Relaxed point defects in LiNbO3 (R-3)

Each is one defect in a periodic cell, named by the atoms that it adds and removes. Nearby atoms may have rearranged, and its site needn't be the most stable one. Unless it was free, the lattice is the bulk crystal's, which may come from another functional.

Ne in place of one Li atom (Li15Nb16NeO48, charge +1), loosely relaxed in r2SCAN:
80
Lattice="-5.209 -9.0223 0 -10.4181 0 0 -5.209 -3.0074 -9.4789" pbc="T T T"
Nb -15.714 -9.073 -9.16
Nb -13.052 -4.698 -9.17
Nb -7.8 -4.571 -9.173
Nb -10.699 -8.955 -9.075
Ne -4.902 -2.724 -8.469
O -14.765 -10.547 -8.431
O -17.431 -9.391 -8.375
O -12.431 -9.2 -8.374
O -11.957 -5.99 -8.353
O -9.565 -4.787 -8.399
O -12.465 -3.003 -8.363
O -7.385 -2.948 -8.361
O -15.017 -7.569 -8.312
O -9.731 -7.493 -8.346
O -6.805 -5.955 -8.343
O -14.672 -5.028 -8.299
Li -13.178 -7.512 -7.382
Li -7.854 -7.512 -7.415
Li -10.333 -3.1 -7.409
O -10.226 -9.851 -7.04
Li -13.149 -10.492 -6.881
Li -10.383 -5.976 -6.788
Li -15.623 -5.914 -6.734
Li -18.069 -10.476 -6.646
O -11.201 -10.506 -6.142
O -11.227 -4.282 -5.886
O -6.034 -4.3 -5.857
O -8.841 -3.051 -5.876
O -16.273 -10.521 -5.81
O -13.84 -8.782 -5.827
O -8.427 -8.68 -5.829
O -16.515 -7.493 -5.753
O -11.343 -7.506 -5.837
O -13.649 -6.094 -5.836
O -8.444 -6.018 -5.842
O -13.946 -3.101 -5.845
Nb -10.246 -8.897 -5.196
Nb -12.921 -4.51 -5.092
Nb -7.773 -4.423 -5.085
Nb -15.551 -8.948 -5.013
Nb -5.106 -3.058 -4.498
Nb -12.923 -7.51 -4.38
Nb -7.699 -7.43 -4.36
Nb -10.356 -2.942 -4.392
O -4.447 -1.37 -3.84
O -11.886 -8.939 -3.708
O -9.481 -7.657 -3.687
O -6.863 -3.036 -3.738
O -12.288 -5.88 -3.587
O -7.063 -5.799 -3.577
O -4.162 -4.387 -3.578
O -9.334 -4.34 -3.607
O -12.092 -3.163 -3.622
O -9.671 -1.375 -3.578
O -6.698 -8.824 -3.536
O -14.626 -7.675 -3.535
Li -7.75 -1.489 -2.768
Li -2.596 -1.417 -2.796
Li -10.392 -6.026 -2.727
Li -5.193 -6.011 -2.749
Li -10.404 -9.119 -2.217
Li -12.858 -4.328 -2.169
Li -15.613 -9.047 -1.999
Li -7.893 -4.598 -2.049
O -11.352 -7.41 -1.276
O -13.717 -9.298 -1.15
O -8.548 -9.223 -1.232
O -8.976 -6.193 -1.162
O -3.466 -2.901 -1.157
O -6.215 -1.696 -1.154
O -11.188 -4.652 -1.101
O -8.708 -2.959 -1.114
O -11.411 -1.636 -1.07
O -6.205 -7.395 -0.993
O -5.997 -4.675 -1.022
O -14.279 -6.499 -0.664
Nb -12.916 -7.751 -0.363
Nb -7.981 -7.626 -0.375
Nb -10.439 -3.086 -0.301
Nb -5.16 -3.022 -0.336

Ne in place of one Li atom (Li15Nb16NeO48, charge +3, atomic moments summing to 1.7 μB), loosely relaxed in r2SCAN:
80
Lattice="-5.209 -9.0223 0 -10.4181 0 0 -5.209 -3.0074 -9.4789" pbc="T T T"
Nb -8.046 -4.737 -9.458
Nb -10.375 -9.308 -9.089
Nb -15.659 -8.911 -9.093
O -15.229 -3.879 -8.611
O -12.21 -2.924 -8.457
O -14.557 -10.304 -8.38
O -15.013 -7.249 -8.404
O -12.085 -5.963 -8.438
O -6.716 -5.686 -8.429
O -9.216 -10.468 -8.273
O -12.152 -9.403 -8.308
O -17.348 -9.142 -8.333
O -9.762 -7.591 -8.306
O -9.524 -4.811 -8.321
Ne -6.965 -2.99 -7.85
O -14.511 -4.375 -7.725
Li -10.416 -3.015 -7.372
Li -7.883 -7.598 -7.265
Li -13.103 -7.388 -7.308
Li -18.287 -10.536 -6.684
Li -15.742 -6.053 -6.591
Li -10.391 -5.965 -6.551
Li -13.041 -10.345 -6.545
O -16.314 -10.584 -5.896
O -13.932 -8.754 -5.87
O -16.699 -7.61 -5.871
O -13.736 -6.065 -5.856
O -11.294 -4.302 -5.875
O -8.814 -3.093 -5.893
O -11.184 -10.559 -5.768
O -8.712 -8.816 -5.825
O -11.46 -7.589 -5.829
O -8.517 -6.096 -5.827
O -6.072 -4.362 -5.776
O -14.001 -3.037 -5.762
Nb -15.662 -8.993 -5.087
Nb -13.013 -4.493 -5.061
Nb -7.805 -4.492 -5.065
Nb -10.437 -8.996 -5.041
Nb -13.049 -7.491 -4.379
Nb -7.839 -7.491 -4.369
Nb -10.408 -2.988 -4.441
Nb -5.207 -2.984 -4.388
O -9.727 -1.389 -3.651
O -12.015 -8.875 -3.571
O -6.787 -8.899 -3.619
O -14.778 -7.684 -3.612
O -12.351 -5.903 -3.596
O -7.133 -5.922 -3.573
O -9.383 -4.356 -3.609
O -4.187 -4.388 -3.593
O -12.112 -3.189 -3.622
O -6.941 -3.174 -3.586
O -4.494 -1.399 -3.582
O -9.537 -7.699 -3.545
Li -7.865 -1.463 -3.017
Li -2.514 -1.508 -3.037
Li -10.442 -5.973 -2.758
Li -5.22 -5.992 -2.785
Li -15.673 -9.012 -2.154
Li -13.105 -4.608 -2.166
Li -7.824 -4.463 -2.179
Li -10.363 -9.003 -2.145
O -11.568 -1.61 -1.278
O -13.623 -9.053 -1.179
O -8.84 -5.933 -1.173
O -11.182 -4.591 -1.186
O -11.221 -7.219 -1.092
O -14.097 -6.156 -1.07
O -6.026 -4.764 -1.082
O -3.569 -3.041 -1.11
O -6.029 -1.67 -1.13
O -6.07 -7.49 -0.992
O -8.778 -2.654 -1.01
O -8.511 -9.032 -0.852
Nb -10.562 -3.009 -0.463
Nb -7.896 -7.282 -0.371
Nb -12.926 -7.464 -0.331
Nb -5.318 -3.361 -0.131
Nb -7.491 -1.428 -0.014

Ne in place of one Li atom (Li15Nb16NeO48, atomic moments summing to 0.9 μB), loosely relaxed in r2SCAN:
80
Lattice="-5.209 -9.0223 0 -10.4181 0 0 -5.209 -3.0074 -9.4789" pbc="T T T"
Nb -15.691 -9.047 -9.169
Nb -13.068 -4.634 -9.174
Nb -7.831 -4.516 -9.169
Nb -10.6 -8.939 -9.012
Ne -4.927 -2.737 -8.465
O -14.742 -10.5 -8.42
O -17.424 -9.343 -8.405
O -12.397 -9.106 -8.423
O -9.717 -7.355 -8.392
O -11.968 -5.927 -8.369
O -6.825 -5.91 -8.351
O -9.581 -4.702 -8.415
O -12.521 -2.929 -8.363
O -7.371 -2.895 -8.35
O -15.02 -7.534 -8.316
O -14.679 -5.008 -8.298
Li -13.15 -7.496 -7.412
Li -7.805 -7.507 -7.369
Li -10.326 -3.057 -7.395
O -10.028 -9.7 -7.284
Li -13.058 -10.566 -6.793
Li -10.38 -5.996 -6.824
Li -18.108 -10.534 -6.681
Li -15.607 -5.942 -6.73
O -13.848 -8.811 -5.861
O -11.336 -7.574 -5.877
O -13.642 -6.117 -5.857
O -11.259 -4.288 -5.879
O -8.826 -3.117 -5.853
O -16.266 -10.562 -5.825
O -11.338 -10.644 -5.796
O -8.412 -8.791 -5.799
O -16.543 -7.545 -5.775
O -8.46 -6.092 -5.836
O -6.048 -4.377 -5.798
O -13.986 -3.124 -5.828
Nb -10.276 -9.04 -5.302
Nb -12.962 -4.525 -5.075
Nb -15.552 -8.973 -5.033
Nb -7.786 -4.51 -5.05
Nb -12.901 -7.55 -4.414
Nb -5.153 -3.067 -4.445
Nb -10.372 -2.979 -4.393
Nb -7.752 -7.519 -4.34
O -4.434 -1.405 -3.796
O -11.89 -8.982 -3.725
O -9.521 -7.729 -3.701
O -14.613 -7.714 -3.574
O -12.277 -5.926 -3.606
O -7.106 -5.889 -3.551
O -9.371 -4.394 -3.603
O -4.14 -4.419 -3.571
O -12.097 -3.187 -3.606
O -6.878 -3.177 -3.617
O -9.662 -1.413 -3.596
O -6.684 -8.872 -3.529
Li -10.385 -6.042 -2.751
Li -7.748 -1.508 -2.752
Li -2.598 -1.459 -2.753
Li -5.217 -6.02 -2.647
Li -10.376 -9.074 -2.27
Li -7.843 -4.553 -2.052
Li -12.917 -4.349 -2.143
Li -15.607 -9.055 -2.026
O -11.339 -7.393 -1.281
O -13.752 -9.224 -1.152
O -8.516 -9.142 -1.218
O -8.965 -6.162 -1.166
O -3.48 -2.814 -1.183
O -6.257 -1.623 -1.153
O -11.191 -4.618 -1.102
O -5.968 -4.611 -1.061
O -8.729 -2.899 -1.125
O -11.424 -1.601 -1.077
O -6.139 -7.353 -0.976
O -14.226 -6.364 -0.779
Nb -12.93 -7.675 -0.395
Nb -7.921 -7.554 -0.356
Nb -5.189 -2.992 -0.382
Nb -10.459 -3.045 -0.304

Ne in place of one Li atom (Li15Nb16NeO48, charge +2, atomic moments summing to 0.8 μB), loosely relaxed in r2SCAN:
80
Lattice="-5.209 -9.0223 0 -10.4181 0 0 -5.209 -3.0074 -9.4789" pbc="T T T"
Nb -10.718 -8.833 -9.316
Nb -7.754 -4.55 -9.164
Nb -15.681 -9.055 -9.146
Nb -13.08 -4.634 -9.148
Ne -10.046 -11.6 -8.497
O -14.721 -10.523 -8.42
O -17.421 -9.352 -8.381
O -12.349 -9.183 -8.429
O -9.758 -7.51 -8.371
O -11.963 -5.942 -8.36
O -9.54 -4.747 -8.373
O -7.322 -2.917 -8.387
O -14.981 -7.539 -8.319
O -6.788 -5.944 -8.336
O -14.699 -4.968 -8.3
O -12.478 -2.951 -8.333
Li -7.859 -7.56 -7.444
Li -13.113 -7.504 -7.388
Li -10.388 -3.078 -7.412
Li -13.275 -10.522 -6.955
O -10.464 -9.891 -6.923
Li -10.379 -6.005 -6.771
Li -15.609 -5.923 -6.746
Li -18.038 -10.529 -6.621
O -11.318 -10.516 -6.089
O -8.426 -6.056 -5.862
O -11.233 -4.305 -5.892
O -8.833 -3.08 -5.888
O -16.251 -10.576 -5.833
O -13.823 -8.82 -5.846
O -8.484 -8.774 -5.818
O -16.528 -7.559 -5.804
O -11.355 -7.558 -5.816
O -13.661 -6.106 -5.832
O -6.01 -4.295 -5.812
O -13.981 -3.115 -5.767
Nb -12.91 -4.535 -5.084
Nb -7.78 -4.445 -5.096
Nb -15.532 -8.998 -5.042
Nb -10.243 -8.879 -5.04
Nb -12.943 -7.519 -4.381
Nb -7.65 -7.454 -4.405
Nb -5.11 -3.155 -4.377
Nb -10.359 -2.967 -4.386
O -4.498 -1.423 -3.788
O -9.46 -7.658 -3.678
O -6.891 -3.106 -3.683
O -11.899 -8.92 -3.641
O -6.696 -8.871 -3.583
O -14.653 -7.714 -3.567
O -12.286 -5.904 -3.59
O -7.038 -5.856 -3.599
O -9.327 -4.381 -3.631
O -12.085 -3.194 -3.612
O -9.665 -1.403 -3.591
O -4.147 -4.461 -3.493
Li -5.189 -6.104 -2.809
Li -2.585 -1.444 -2.769
Li -10.384 -6.017 -2.709
Li -7.748 -1.493 -2.734
Li -10.432 -9.113 -2.119
Li -7.899 -4.538 -2.097
Li -12.887 -4.373 -2.127
Li -15.599 -9.055 -2.031
O -11.326 -7.402 -1.255
O -8.552 -9.206 -1.233
O -8.959 -6.172 -1.155
O -13.718 -9.251 -1.128
O -6.204 -7.366 -1.114
O -11.165 -4.644 -1.097
O -6.004 -4.551 -1.137
O -8.697 -2.911 -1.11
O -3.461 -2.865 -1.139
O -11.415 -1.63 -1.074
O -6.207 -1.618 -1.139
O -14.24 -6.427 -0.77
Nb -12.904 -7.7 -0.363
Nb -7.955 -7.619 -0.409
Nb -10.422 -3.078 -0.312
Nb -5.146 -2.903 -0.299

Ne in place of one Li atom (Li37Nb38NeO114, charge -1), relaxed in r2SCAN:
190
Lattice="-5.209 12.0298 -4.7394 7.8136 10.526 4.7394 13.0226 -1.5037 -4.7394" pbc="T T T"
O 8.827 8.57 -8.335
O 5.611 10.624 -8.335
O 9 12.381 -8.335
Ne 7.811 10.525 -7.62
Li 7.821 7.57 -6.781
Li 5.26 11.999 -6.785
Li 10.37 12.002 -6.785
O 9.535 4.709 -5.853
O 11.988 5.93 -5.85
O 1.915 11.942 -5.853
O 11.988 14.924 -5.854
O 9.705 16.439 -5.85
O 6.774 5.923 -5.845
O 4.505 7.427 -5.822
O 9.725 7.447 -5.824
O 1.746 9.206 -5.85
O 12.15 9.209 -5.822
O 4.19 10.406 -5.825
O 12.318 11.926 -5.845
O 4.348 13.725 -5.844
O 9.523 13.72 -5.825
O 6.784 14.938 -5.823
O 6.947 9.128 -5.727
O 9.455 10.472 -5.728
O 7.036 11.974 -5.727
Nb 7.81 4.527 -5.075
Nb 13.018 4.525 -5.08
Nb 0.014 9.018 -5.08
Nb 2.621 13.526 -5.076
Nb 13.009 13.521 -5.076
Nb 10.407 18.033 -5.08
Nb 5.214 9.012 -5.023
Nb 10.423 9.031 -5.023
Nb 7.803 13.532 -5.023
Nb 13.009 1.531 -4.414
Nb 5.2 6.01 -4.383
Nb 10.412 6.025 -4.387
Nb -2.574 10.522 -4.413
Nb 2.617 10.524 -4.387
Nb 7.813 10.525 -4.379
Nb 13.029 10.519 -4.383
Nb 5.21 15.044 -4.383
Nb 10.411 15.025 -4.387
Nb 13.003 19.521 -4.413
O 8.788 0.139 -3.604
O 11.308 1.298 -3.597
O 8.508 3.11 -3.614
O 13.697 3.138 -3.629
O 6.233 4.609 -3.611
O 11.438 4.617 -3.618
O 3.472 5.809 -3.605
O 8.684 5.834 -3.608
O 13.9 5.841 -3.622
O 0.713 7.595 -3.621
O 5.88 7.576 -3.556
O 11.117 7.594 -3.575
O -1.526 9.123 -3.628
O 3.623 9.129 -3.574
O 8.848 9.134 -3.562
O 14.068 9.124 -3.605
O 0.884 10.34 -3.619
O 6.091 10.325 -3.563
O 11.333 10.325 -3.557
O -1.925 12.111 -3.597
O 3.315 12.115 -3.608
O 8.501 12.116 -3.563
O 13.726 12.114 -3.612
O 1.045 13.631 -3.614
O 11.44 13.625 -3.607
O 6.227 13.674 -3.555
O 13.887 14.835 -3.614
O -1.669 14.874 -3.605
O 3.48 14.851 -3.612
O 8.7 14.852 -3.575
O 5.899 16.642 -3.605
O 11.117 16.618 -3.619
O 16.319 16.562 -3.604
O 8.826 18.138 -3.621
O 14.055 18.165 -3.597
O 11.267 19.314 -3.628
Li 5.208 3.008 -2.681
Li 10.422 2.998 -2.679
Li 15.61 2.995 -2.683
Li -2.606 7.537 -2.683
Li 2.606 7.514 -2.681
Li 7.81 7.527 -2.674
Li 13.024 7.521 -2.681
Li -0.01 12.028 -2.679
Li 5.218 12.027 -2.674
Li 10.411 12.021 -2.674
Li 15.625 12.028 -2.681
Li 2.605 16.539 -2.681
Li 7.809 16.54 -2.681
Li 13.027 16.549 -2.678
Li 10.436 21.042 -2.683
Li 5.215 0.009 -2.041
Li 2.604 4.513 -2.047
Li 7.815 4.516 -2.046
Li 13.013 4.506 -2.047
Li 0 9.031 -2.047
Li 5.208 9.023 -2.021
Li 10.416 9.02 -2.021
Li 15.624 9.019 -2.047
Li 2.609 13.528 -2.046
Li 7.814 13.532 -2.021
Li 13.016 13.531 -2.046
Li 18.219 13.533 -2.04
Li 0.005 18.032 -2.04
Li 5.211 18.042 -2.047
Li 10.426 18.038 -2.047
O 1.573 2.9 -1.177
O 17.535 8.934 -1.176
O 4.329 19.741 -1.176
O 4.337 1.708 -1.106
O 6.809 2.894 -1.129
O -0.7 4.44 -1.137
O 4.524 4.434 -1.124
O 9.717 4.434 -1.115
O 1.722 6.215 -1.124
O 6.936 6.209 -1.106
O 12.139 6.202 -1.118
O 17.339 6.195 -1.136
O 4.181 7.413 -1.109
O 9.387 7.42 -1.101
O 14.59 7.404 -1.125
O 1.906 8.94 -1.118
O 7.111 8.937 -1.097
O 12.323 8.936 -1.108
O 4.337 10.714 -1.101
O 9.538 10.71 -1.097
O 14.733 10.722 -1.124
O 1.586 11.921 -1.115
O 6.789 11.925 -1.097
O 11.988 11.923 -1.107
O 17.186 11.923 -1.106
O 4.514 13.442 -1.106
O 9.714 13.441 -1.101
O 14.923 13.471 -1.129
O 1.707 15.21 -1.128
O 6.934 15.226 -1.108
O 12.136 15.219 -1.115
O 4.181 16.419 -1.124
O 9.393 16.433 -1.119
O 1.916 17.944 -1.105
O 7.126 17.955 -1.124
O 6.799 20.939 -1.137
Nb 2.597 1.54 -0.324
Nb 5.211 6.013 -0.327
Nb 10.417 6.016 -0.332
Nb 2.606 10.523 -0.332
Nb 7.813 10.525 -0.319
Nb 13.02 10.528 -0.327
Nb 18.202 10.5 -0.324
Nb 5.207 15.034 -0.327
Nb 10.415 15.035 -0.332
Nb 2.639 19.536 -0.323
Nb 5.239 3.003 0.338
Nb 2.605 7.516 0.342
Nb 13.022 7.519 0.342
Nb 15.613 12.056 0.338
Nb 2.587 16.515 0.339
Nb 7.812 16.539 0.342
Nb 7.812 7.518 0.356
Nb 5.21 12.029 0.356
Nb 10.416 12.028 0.356
O 5.926 4.606 1.119
O 3.627 6.115 1.127
O 8.837 6.117 1.131
O 6.088 7.334 1.139
O 11.299 7.332 1.123
O 3.305 9.102 1.123
O 8.508 9.108 1.139
O 13.725 9.105 1.126
O 6.239 10.632 1.139
O 11.438 10.627 1.14
O 3.484 11.842 1.129
O 8.692 11.835 1.138
O 13.882 11.85 1.118
O 5.913 13.614 1.139
O 11.118 13.615 1.13
O 3.631 15.119 1.119
O 8.835 15.141 1.124
O 6.086 16.356 1.127
Li 5.21 9.024 2.054
Li 10.413 9.021 2.054
Li 7.815 13.53 2.053
Li 7.811 10.527 2.724
O 6.806 8.921 3.661
O 9.705 10.455 3.661
O 6.927 12.198 3.661

Ne in place of one Li atom (Li15Nb16NeO48, charge +3, atomic moments summing to 1.7 μB), loosely relaxed in HSE06:
80
Lattice="-5.209 -9.0223 0 -10.4181 0 0 -5.209 -3.0074 -9.4789" pbc="T T T"
Nb -10.363 -9.311 -9.121
Nb -15.658 -8.928 -9.112
O -15.309 -3.786 -8.584
O -12.084 -5.943 -8.459
O -6.729 -5.686 -8.455
O -12.22 -2.947 -8.473
O -14.55 -10.287 -8.388
O -15.04 -7.266 -8.421
O -9.21 -10.451 -8.29
O -12.124 -9.412 -8.319
O -17.33 -9.161 -8.342
O -9.758 -7.607 -8.317
O -9.51 -4.835 -8.342
O -14.581 -4.333 -7.778
Ne -7.025 -2.989 -7.808
Li -10.428 -3.025 -7.373
Li -7.878 -7.615 -7.261
Li -13.103 -7.369 -7.308
Li -18.302 -10.528 -6.654
Li -13.036 -10.324 -6.512
Li -15.745 -6.069 -6.545
Li -10.38 -5.953 -6.514
O -16.301 -10.585 -5.881
O -13.943 -8.741 -5.866
O -16.701 -7.621 -5.857
O -11.296 -4.294 -5.859
O -8.816 -3.113 -5.87
O -8.723 -8.796 -5.813
O -11.461 -7.591 -5.823
O -8.501 -6.088 -5.806
O -13.72 -6.05 -5.848
O -6.07 -4.356 -5.755
O -11.172 -10.554 -5.747
O -13.99 -3.028 -5.727
Nb -15.659 -8.998 -5.083
Nb -10.445 -8.989 -5.036
Nb -13.011 -4.476 -5.048
Nb -7.791 -4.492 -5.047
Nb -13.053 -7.477 -4.391
Nb -7.84 -7.493 -4.376
Nb -10.394 -2.995 -4.443
Nb -5.194 -2.979 -4.384
O -9.728 -1.391 -3.665
O -12.015 -8.855 -3.597
O -6.785 -8.892 -3.633
O -14.77 -7.69 -3.629
O -12.365 -5.899 -3.603
O -7.136 -5.931 -3.582
O -4.18 -4.377 -3.597
O -9.368 -4.344 -3.604
O -12.089 -3.203 -3.629
O -6.928 -3.182 -3.591
O -4.506 -1.393 -3.585
O -9.529 -7.711 -3.549
Li -7.857 -1.451 -3.091
Li -2.506 -1.515 -3.089
Li -10.444 -5.98 -2.776
Li -5.216 -5.986 -2.813
Li -15.681 -9.017 -2.156
Li -10.356 -9 -2.151
Li -13.109 -4.62 -2.163
Li -7.812 -4.481 -2.179
O -11.585 -1.645 -1.284
O -13.596 -9.049 -1.186
O -8.832 -5.954 -1.164
O -11.167 -4.603 -1.191
O -11.23 -7.222 -1.082
O -14.09 -6.184 -1.071
O -6.005 -4.764 -1.062
O -3.586 -3.044 -1.109
O -6.019 -1.688 -1.133
O -6.079 -7.488 -0.993
O -8.811 -2.624 -0.956
O -8.484 -9.028 -0.818
Nb -10.586 -3.033 -0.457
Nb -12.925 -7.479 -0.314
Nb -7.886 -7.277 -0.348
Nb -5.312 -3.372 -0.105
Nb -7.474 -1.423 -0.054
Nb -2.841 -1.741 -0.008

Ne in place of one Li atom (Li15Nb16NeO48, charge +2, atomic moments summing to 0.8 μB), loosely relaxed in HSE06:
80
Lattice="-5.209 -9.0223 0 -10.4181 0 0 -5.209 -3.0074 -9.4789" pbc="T T T"
Nb -10.739 -8.821 -9.345
Nb -15.68 -9.048 -9.17
Nb -13.084 -4.634 -9.166
Nb -7.755 -4.546 -9.186
Ne -10.064 -11.6 -8.492
O -12.353 -9.176 -8.457
O -14.72 -10.502 -8.43
O -17.407 -9.362 -8.402
O -9.785 -7.503 -8.396
O -11.963 -5.918 -8.369
O -9.528 -4.752 -8.381
O -7.351 -2.915 -8.405
O -15 -7.541 -8.332
O -6.788 -5.918 -8.345
O -14.683 -4.98 -8.303
O -12.49 -2.955 -8.349
Li -7.865 -7.558 -7.467
Li -13.116 -7.503 -7.405
Li -10.382 -3.076 -7.42
Li -13.294 -10.528 -6.95
O -10.475 -9.903 -6.873
Li -10.373 -6.007 -6.758
Li -15.601 -5.916 -6.735
Li -18.018 -10.54 -6.607
O -11.335 -10.483 -6.076
O -11.241 -4.293 -5.882
O -8.833 -3.099 -5.872
O -16.234 -10.572 -5.823
O -13.83 -8.81 -5.837
O -8.484 -8.763 -5.823
O -16.52 -7.569 -5.788
O -11.347 -7.577 -5.81
O -13.631 -6.106 -5.825
O -8.405 -6.05 -5.849
O -6.013 -4.29 -5.788
O -13.982 -3.141 -5.74
Nb -12.902 -4.542 -5.062
Nb -7.778 -4.45 -5.075
Nb -15.526 -9 -5.027
Nb -10.23 -8.879 -5.024
Nb -12.93 -7.524 -4.399
Nb -7.639 -7.459 -4.426
Nb -5.104 -3.178 -4.37
Nb -10.355 -2.971 -4.401
O -4.514 -1.44 -3.817
O -9.44 -7.668 -3.689
O -6.879 -3.126 -3.679
O -11.889 -8.899 -3.641
O -6.686 -8.857 -3.591
O -14.632 -7.729 -3.582
O -12.291 -5.915 -3.596
O -7.049 -5.863 -3.612
O -9.32 -4.367 -3.637
O -12.066 -3.209 -3.619
O -9.675 -1.408 -3.604
O -4.138 -4.473 -3.493
Li -5.185 -6.124 -2.831
Li -2.583 -1.442 -2.777
Li -10.38 -6.016 -2.722
Li -7.741 -1.494 -2.749
Li -10.433 -9.116 -2.104
Li -7.908 -4.529 -2.092
Li -12.885 -4.365 -2.113
Li -15.595 -9.053 -2.021
O -8.539 -9.198 -1.227
O -11.337 -7.391 -1.242
O -8.977 -6.19 -1.157
O -13.698 -9.247 -1.129
O -6.229 -7.344 -1.127
O -11.155 -4.633 -1.09
O -6.009 -4.533 -1.143
O -8.718 -2.895 -1.104
O -3.479 -2.849 -1.128
O -11.416 -1.642 -1.068
O -6.211 -1.625 -1.127
O -14.265 -6.46 -0.721
Nb -12.904 -7.701 -0.351
Nb -7.958 -7.61 -0.402
Nb -10.426 -3.074 -0.291
Nb -5.153 -2.898 -0.279

Ne in place of one Li atom (Li15Nb16NeO48, charge +1), loosely relaxed in HSE06:
80
Lattice="-5.209 -9.0223 0 -10.4181 0 0 -5.209 -3.0074 -9.4789" pbc="T T T"
Nb -15.712 -9.073 -9.175
Nb -13.057 -4.694 -9.186
Nb -7.802 -4.569 -9.188
Nb -10.71 -8.943 -9.079
Ne -4.913 -2.725 -8.479
O -14.758 -10.528 -8.433
O -17.414 -9.404 -8.387
O -12.424 -9.202 -8.379
O -11.959 -5.965 -8.363
O -6.803 -5.935 -8.352
O -9.555 -4.795 -8.407
O -12.473 -3.012 -8.373
O -7.402 -2.957 -8.372
O -15.03 -7.574 -8.325
O -9.751 -7.488 -8.35
O -14.661 -5.039 -8.311
Li -13.179 -7.507 -7.391
Li -7.852 -7.509 -7.428
Li -10.332 -3.096 -7.417
O -10.23 -9.858 -7.015
Li -13.15 -10.494 -6.868
Li -10.38 -5.969 -6.778
Li -15.619 -5.911 -6.726
Li -18.065 -10.48 -6.631
O -11.196 -10.485 -6.129
O -11.239 -4.268 -5.878
O -8.841 -3.068 -5.862
O -16.259 -10.512 -5.799
O -13.849 -8.769 -5.818
O -8.431 -8.668 -5.831
O -11.34 -7.515 -5.835
O -13.631 -6.087 -5.827
O -8.425 -6.011 -5.833
O -6.041 -4.295 -5.84
O -13.945 -3.122 -5.828
O -16.513 -7.507 -5.743
Nb -10.242 -8.897 -5.207
Nb -12.916 -4.511 -5.073
Nb -7.771 -4.425 -5.067
Nb -15.547 -8.947 -5
Nb -5.107 -3.061 -4.504
Nb -12.921 -7.508 -4.395
Nb -7.699 -7.43 -4.374
Nb -10.357 -2.938 -4.403
O -4.462 -1.374 -3.87
O -11.879 -8.921 -3.727
O -9.471 -7.671 -3.709
O -6.85 -3.055 -3.738
O -12.298 -5.889 -3.596
O -7.076 -5.808 -3.585
O -4.163 -4.377 -3.589
O -9.334 -4.323 -3.621
O -12.078 -3.174 -3.63
O -9.681 -1.381 -3.588
O -6.692 -8.808 -3.55
O -14.611 -7.685 -3.547
Li -5.197 -6.016 -2.754
Li -7.741 -1.487 -2.785
Li -2.6 -1.413 -2.808
Li -10.389 -6.031 -2.739
Li -10.404 -9.124 -2.22
Li -12.857 -4.327 -2.16
Li -15.612 -9.048 -1.992
Li -7.901 -4.602 -2.04
O -11.364 -7.407 -1.262
O -8.539 -9.212 -1.225
O -8.982 -6.212 -1.154
O -13.698 -9.294 -1.149
O -11.172 -4.647 -1.092
O -8.724 -2.948 -1.108
O -3.482 -2.891 -1.147
O -11.418 -1.654 -1.063
O -6.215 -1.713 -1.144
O -6.225 -7.38 -0.987
O -5.985 -4.676 -1.012
O -14.294 -6.531 -0.618
Nb -12.911 -7.757 -0.35
Nb -7.983 -7.628 -0.363
Nb -10.441 -3.086 -0.29
Nb -5.162 -3.021 -0.321

Ne in place of one Li atom (Li15Nb16NeO48, atomic moments summing to 0.8 μB), loosely relaxed in HSE06:
80
Lattice="-5.209 -9.0223 0 -10.4181 0 0 -5.209 -3.0074 -9.4789" pbc="T T T"
Nb -15.617 -9.012 -9.184
Nb -10.428 -9.001 -9.167
Nb -13.004 -4.497 -9.169
Nb -7.826 -4.542 -9.187
O -14.629 -10.404 -8.39
O -9.24 -10.179 -8.352
O -17.312 -9.185 -8.389
O -12.115 -9.249 -8.35
O -14.923 -7.456 -8.387
O -9.735 -7.402 -8.397
O -11.972 -5.902 -8.398
O -6.778 -5.881 -8.364
O -14.633 -4.907 -8.366
O -9.553 -4.732 -8.4
O -12.357 -2.918 -8.35
O -7.4 -2.92 -8.379
Li -13.024 -7.51 -7.491
Li -7.802 -7.527 -7.506
Li -10.407 -3.01 -7.489
Ne -5.246 -2.94 -7.522
Li -13.103 -10.543 -6.882
Li -18.269 -10.596 -6.826
Li -10.398 -6.006 -6.848
Li -15.603 -5.931 -6.823
O -16.298 -10.621 -5.859
O -8.721 -8.863 -5.858
O -13.928 -8.801 -5.877
O -11.286 -4.318 -5.85
O -8.834 -3.138 -5.863
O -16.671 -7.643 -5.848
O -11.416 -7.634 -5.844
O -13.687 -6.089 -5.836
O -8.471 -6.095 -5.822
O -11.378 -10.586 -5.698
O -6.045 -4.406 -5.702
O -14.002 -3.095 -5.699
Nb -15.622 -9.045 -5.08
Nb -10.346 -8.897 -4.961
Nb -12.968 -4.529 -5.035
Nb -7.803 -4.488 -5.047
Nb -13.048 -7.529 -4.426
Nb -7.724 -7.483 -4.423
Nb -10.397 -3.01 -4.416
Nb -5.152 -3.095 -4.345
O -12.02 -8.931 -3.646
O -6.774 -8.91 -3.64
O -14.743 -7.726 -3.634
O -9.513 -7.694 -3.635
O -12.322 -5.962 -3.631
O -7.115 -5.95 -3.571
O -9.36 -4.387 -3.624
O -12.082 -3.232 -3.597
O -6.919 -3.184 -3.621
O -9.725 -1.413 -3.649
O -4.538 -1.432 -3.649
O -4.145 -4.437 -3.534
Li -10.41 -5.99 -2.66
Li -7.812 -1.524 -2.685
Li -2.618 -1.494 -2.696
Li -5.167 -6.043 -2.645
Li -15.617 -9.023 -2
Li -10.434 -9.041 -1.982
Li -13.005 -4.519 -2.011
Li -7.82 -4.511 -2.012
O -8.49 -9.106 -1.206
O -14.061 -6.137 -1.18
O -8.701 -2.787 -1.183
O -3.501 -2.799 -1.151
O -13.728 -9.084 -1.082
O -6.086 -7.352 -1.085
O -11.318 -7.314 -1.136
O -8.836 -6.147 -1.134
O -11.081 -4.577 -1.135
O -5.898 -4.594 -1.133
O -11.426 -1.6 -1.095
O -6.241 -1.61 -1.135
Nb -7.827 -7.556 -0.349
Nb -13.033 -7.479 -0.333
Nb -10.381 -2.998 -0.339
Nb -5.217 -3.003 -0.348
